Relaxed point defects in Ta (Im-3m)

Each is one defect in a periodic cell, named by the atoms that it adds and removes. Nearby atoms may have rearranged, and its site needn't be the most stable one. Unless it was free, the lattice is the bulk crystal's, which may come from another functional.

Cu in place of one Ta atom (CuTa53), relaxed in r2SCAN:
54
Lattice="0 0 -9.9145 0 9.9145 0 9.9145 0 0" pbc="T T T"
Ta 4.957 1.646 -8.268
Ta 1.653 1.653 -8.262
Ta 8.262 1.653 -8.262
Ta 1.646 4.957 -8.268
Ta 4.957 4.957 -8.279
Ta 8.268 4.957 -8.268
Ta 1.653 8.262 -8.262
Ta 4.957 8.268 -8.268
Ta 8.262 8.262 -8.262
Ta 0 0 -6.608
Ta 3.297 0 -6.617
Ta 6.617 0 -6.617
Ta 0 3.297 -6.617
Ta 3.303 3.303 -6.611
Ta 6.611 3.303 -6.611
Ta 0 6.617 -6.617
Ta 3.303 6.611 -6.611
Ta 6.611 6.611 -6.611
Ta 1.646 1.646 -4.957
Ta 4.957 1.635 -4.957
Ta 8.268 1.646 -4.957
Ta 1.635 4.957 -4.957
Ta 4.957 4.957 -4.957
Ta 8.279 4.957 -4.957
Ta 1.646 8.268 -4.957
Ta 4.957 8.279 -4.957
Ta 8.268 8.268 -4.957
Ta 0 0 -3.306
Ta 3.297 0 -3.297
Ta 6.617 0 -3.297
Ta 0 3.297 -3.297
Ta 3.303 3.303 -3.303
Ta 6.611 3.303 -3.303
Ta 0 6.617 -3.297
Ta 3.303 6.611 -3.303
Ta 6.611 6.611 -3.303
Ta 1.653 1.653 -1.653
Ta 8.262 1.653 -1.653
Ta 1.653 8.262 -1.653
Ta 8.262 8.262 -1.653
Ta 4.957 1.646 -1.646
Ta 1.646 4.957 -1.646
Ta 4.957 4.957 -1.635
Ta 8.268 4.957 -1.646
Ta 4.957 8.268 -1.646
Cu 0 0 0
Ta 3.306 0 0
Ta 6.608 0 0
Ta 0 3.306 0
Ta 3.297 3.297 0
Ta 6.617 3.297 0
Ta 0 6.608 0
Ta 3.297 6.617 0
Ta 6.617 6.617 0

Nb in place of one Ta atom (NbTa53), relaxed in r2SCAN:
54
Lattice="0 0 -9.9145 0 9.9145 0 9.9145 0 0" pbc="T T T"
Ta 1.645 1.645 -8.27
Ta 8.27 1.645 -8.27
Ta 4.957 1.658 -8.257
Ta 1.658 4.957 -8.257
Ta 4.957 4.957 -8.265
Ta 8.257 4.957 -8.257
Ta 1.645 8.27 -8.27
Ta 4.957 8.257 -8.257
Ta 8.27 8.27 -8.27
Ta 0 0 -6.587
Ta 3.3 0 -6.614
Ta 6.614 0 -6.614
Ta 0 3.3 -6.614
Ta 3.304 3.304 -6.61
Ta 6.61 3.304 -6.61
Ta 0 6.614 -6.614
Ta 3.304 6.61 -6.61
Ta 6.61 6.61 -6.61
Ta 4.957 1.649 -4.957
Ta 1.658 1.658 -4.957
Ta 8.257 1.658 -4.957
Ta 1.649 4.957 -4.957
Ta 4.957 4.957 -4.957
Ta 8.265 4.957 -4.957
Ta 1.658 8.257 -4.957
Ta 4.957 8.265 -4.957
Ta 8.257 8.257 -4.957
Ta 0 0 -3.327
Ta 3.3 0 -3.3
Ta 6.614 0 -3.3
Ta 0 3.3 -3.3
Ta 3.304 3.304 -3.304
Ta 6.61 3.304 -3.304
Ta 0 6.614 -3.3
Ta 3.304 6.61 -3.304
Ta 6.61 6.61 -3.304
Ta 4.957 1.658 -1.658
Ta 1.658 4.957 -1.658
Ta 8.257 4.957 -1.658
Ta 4.957 8.257 -1.658
Ta 1.645 1.645 -1.645
Ta 8.27 1.645 -1.645
Ta 4.957 4.957 -1.649
Ta 1.645 8.27 -1.645
Ta 8.27 8.27 -1.645
Nb 0 0 0
Ta 3.327 0 0
Ta 6.587 0 0
Ta 0 3.327 0
Ta 3.3 3.3 0
Ta 6.614 3.3 0
Ta 0 6.587 0
Ta 3.3 6.614 0
Ta 6.614 6.614 0

Sn in place of one Ta atom (SnTa53), relaxed in r2SCAN:
54
Lattice="0 0 -9.9145 0 9.9145 0 9.9145 0 0" pbc="T T T"
Ta 4.957 1.642 -8.273
Ta 1.642 4.957 -8.273
Ta 4.957 4.957 -8.289
Ta 8.273 4.957 -8.273
Ta 4.957 8.273 -8.273
Ta 1.707 1.707 -8.208
Ta 8.208 1.707 -8.208
Ta 1.707 8.208 -8.208
Ta 8.208 8.208 -8.208
Ta 0 0 -6.617
Ta 3.307 0 -6.608
Ta 6.608 0 -6.608
Ta 0 3.307 -6.608
Ta 3.319 3.319 -6.596
Ta 6.596 3.319 -6.596
Ta 0 6.608 -6.608
Ta 3.319 6.596 -6.596
Ta 6.596 6.596 -6.596
Ta 1.642 1.642 -4.957
Ta 4.957 1.626 -4.957
Ta 8.273 1.642 -4.957
Ta 1.626 4.957 -4.957
Ta 4.957 4.957 -4.957
Ta 8.289 4.957 -4.957
Ta 1.642 8.273 -4.957
Ta 4.957 8.289 -4.957
Ta 8.273 8.273 -4.957
Ta 0 0 -3.298
Ta 3.307 0 -3.307
Ta 6.608 0 -3.307
Ta 0 3.307 -3.307
Ta 3.319 3.319 -3.319
Ta 6.596 3.319 -3.319
Ta 0 6.608 -3.307
Ta 3.319 6.596 -3.319
Ta 6.596 6.596 -3.319
Ta 1.707 1.707 -1.707
Ta 8.208 1.707 -1.707
Ta 1.707 8.208 -1.707
Ta 8.208 8.208 -1.707
Ta 4.957 1.642 -1.642
Ta 1.642 4.957 -1.642
Ta 4.957 4.957 -1.626
Ta 8.273 4.957 -1.642
Ta 4.957 8.273 -1.642
Sn 0 0 0
Ta 3.298 0 0
Ta 6.617 0 0
Ta 0 3.298 0
Ta 3.307 3.307 0
Ta 6.608 3.307 0
Ta 0 6.617 0
Ta 3.307 6.608 0
Ta 6.608 6.608 0

Ca in place of one Ta atom (CaTa53), relaxed in r2SCAN:
54
Lattice="0 0 -9.9145 0 9.9145 0 9.9145 0 0" pbc="T T T"
Ta 4.957 1.655 -8.26
Ta 1.655 4.957 -8.26
Ta 4.957 4.957 -8.301
Ta 8.26 4.957 -8.26
Ta 4.957 8.26 -8.26
Ta 1.724 1.724 -8.191
Ta 8.191 1.724 -8.191
Ta 1.724 8.191 -8.191
Ta 8.191 8.191 -8.191
Ta 0 0 -6.576
Ta 3.303 0 -6.612
Ta 6.612 0 -6.612
Ta 0 3.303 -6.612
Ta 3.317 3.317 -6.597
Ta 6.597 3.317 -6.597
Ta 0 6.612 -6.612
Ta 3.317 6.597 -6.597
Ta 6.597 6.597 -6.597
Ta 4.957 1.614 -4.957
Ta 1.655 1.655 -4.957
Ta 8.26 1.655 -4.957
Ta 1.614 4.957 -4.957
Ta 4.957 4.957 -4.957
Ta 8.301 4.957 -4.957
Ta 1.655 8.26 -4.957
Ta 4.957 8.301 -4.957
Ta 8.26 8.26 -4.957
Ta 0 0 -3.339
Ta 3.303 0 -3.303
Ta 6.612 0 -3.303
Ta 0 3.303 -3.303
Ta 3.317 3.317 -3.317
Ta 6.597 3.317 -3.317
Ta 0 6.612 -3.303
Ta 3.317 6.597 -3.317
Ta 6.597 6.597 -3.317
Ta 1.724 1.724 -1.724
Ta 4.957 1.655 -1.655
Ta 8.191 1.724 -1.724
Ta 1.655 4.957 -1.655
Ta 8.26 4.957 -1.655
Ta 1.724 8.191 -1.724
Ta 8.191 8.191 -1.724
Ta 4.957 8.26 -1.655
Ta 4.957 4.957 -1.614
Ca 0 0 0
Ta 3.339 0 0
Ta 6.576 0 0
Ta 0 3.339 0
Ta 3.303 3.303 0
Ta 6.612 3.303 0
Ta 0 6.576 0
Ta 3.303 6.612 0
Ta 6.612 6.612 0

Sc in place of one Ta atom (ScTa53), relaxed in r2SCAN:
54
Lattice="0 0 -9.9145 0 9.9145 0 9.9145 0 0" pbc="T T T"
Ta 4.957 1.65 -8.265
Ta 1.65 4.957 -8.265
Ta 4.957 4.957 -8.28
Ta 8.265 4.957 -8.265
Ta 4.957 8.265 -8.265
Ta 1.694 1.694 -8.221
Ta 8.221 1.694 -8.221
Ta 1.694 8.221 -8.221
Ta 8.221 8.221 -8.221
Ta 0 0 -6.617
Ta 3.309 0 -6.605
Ta 6.605 0 -6.605
Ta 0 3.309 -6.605
Ta 3.312 3.312 -6.602
Ta 6.602 3.312 -6.602
Ta 0 6.605 -6.605
Ta 3.312 6.602 -6.602
Ta 6.602 6.602 -6.602
Ta 1.65 1.65 -4.957
Ta 4.957 1.634 -4.957
Ta 8.265 1.65 -4.957
Ta 1.634 4.957 -4.957
Ta 4.957 4.957 -4.957
Ta 8.28 4.957 -4.957
Ta 1.65 8.265 -4.957
Ta 4.957 8.28 -4.957
Ta 8.265 8.265 -4.957
Ta 0 0 -3.297
Ta 3.309 0 -3.309
Ta 6.605 0 -3.309
Ta 0 3.309 -3.309
Ta 3.312 3.312 -3.312
Ta 6.602 3.312 -3.312
Ta 0 6.605 -3.309
Ta 3.312 6.602 -3.312
Ta 6.602 6.602 -3.312
Ta 1.694 1.694 -1.694
Ta 8.221 1.694 -1.694
Ta 1.694 8.221 -1.694
Ta 8.221 8.221 -1.694
Ta 4.957 1.65 -1.65
Ta 1.65 4.957 -1.65
Ta 4.957 4.957 -1.634
Ta 8.265 4.957 -1.65
Ta 4.957 8.265 -1.65
Sc 0 0 0
Ta 3.297 0 0
Ta 6.617 0 0
Ta 0 3.297 0
Ta 3.309 3.309 0
Ta 6.605 3.309 0
Ta 0 6.617 0
Ta 3.309 6.605 0
Ta 6.605 6.605 0

V in place of one Ta atom (Ta53V, net moment 1.7 μB), relaxed in r2SCAN:
54
Lattice="0 0 -9.9145 0 9.9145 0 9.9145 0 0" pbc="T T T"
Ta 1.633 1.633 -8.281
Ta 8.281 1.633 -8.281
Ta 4.957 1.652 -8.262
Ta 1.652 4.957 -8.262
Ta 4.957 4.957 -8.264
Ta 8.262 4.957 -8.262
Ta 1.633 8.281 -8.281
Ta 4.957 8.262 -8.262
Ta 8.281 8.281 -8.281
Ta 0 0 -6.61
Ta 3.302 0 -6.612
Ta 6.612 0 -6.612
Ta 0 3.302 -6.612
Ta 3.302 3.302 -6.613
Ta 6.613 3.302 -6.613
Ta 0 6.612 -6.612
Ta 3.302 6.613 -6.613
Ta 6.613 6.613 -6.613
Ta 1.652 1.652 -4.957
Ta 4.957 1.65 -4.957
Ta 8.262 1.652 -4.957
Ta 1.65 4.957 -4.957
Ta 4.957 4.957 -4.957
Ta 8.264 4.957 -4.957
Ta 1.652 8.262 -4.957
Ta 4.957 8.264 -4.957
Ta 8.262 8.262 -4.957
Ta 0 0 -3.305
Ta 3.302 0 -3.302
Ta 6.612 0 -3.302
Ta 0 3.302 -3.302
Ta 3.302 3.302 -3.302
Ta 6.613 3.302 -3.302
Ta 0 6.612 -3.302
Ta 3.302 6.613 -3.302
Ta 6.613 6.613 -3.302
Ta 4.957 1.652 -1.652
Ta 1.652 4.957 -1.652
Ta 4.957 4.957 -1.65
Ta 8.262 4.957 -1.652
Ta 4.957 8.262 -1.652
Ta 1.633 1.633 -1.633
Ta 8.281 1.633 -1.633
Ta 1.633 8.281 -1.633
Ta 8.281 8.281 -1.633
V 0 0 0
Ta 3.305 0 0
Ta 6.61 0 0
Ta 0 3.305 0
Ta 3.302 3.302 0
Ta 6.612 3.302 0
Ta 0 6.61 0
Ta 3.302 6.612 0
Ta 6.612 6.612 0
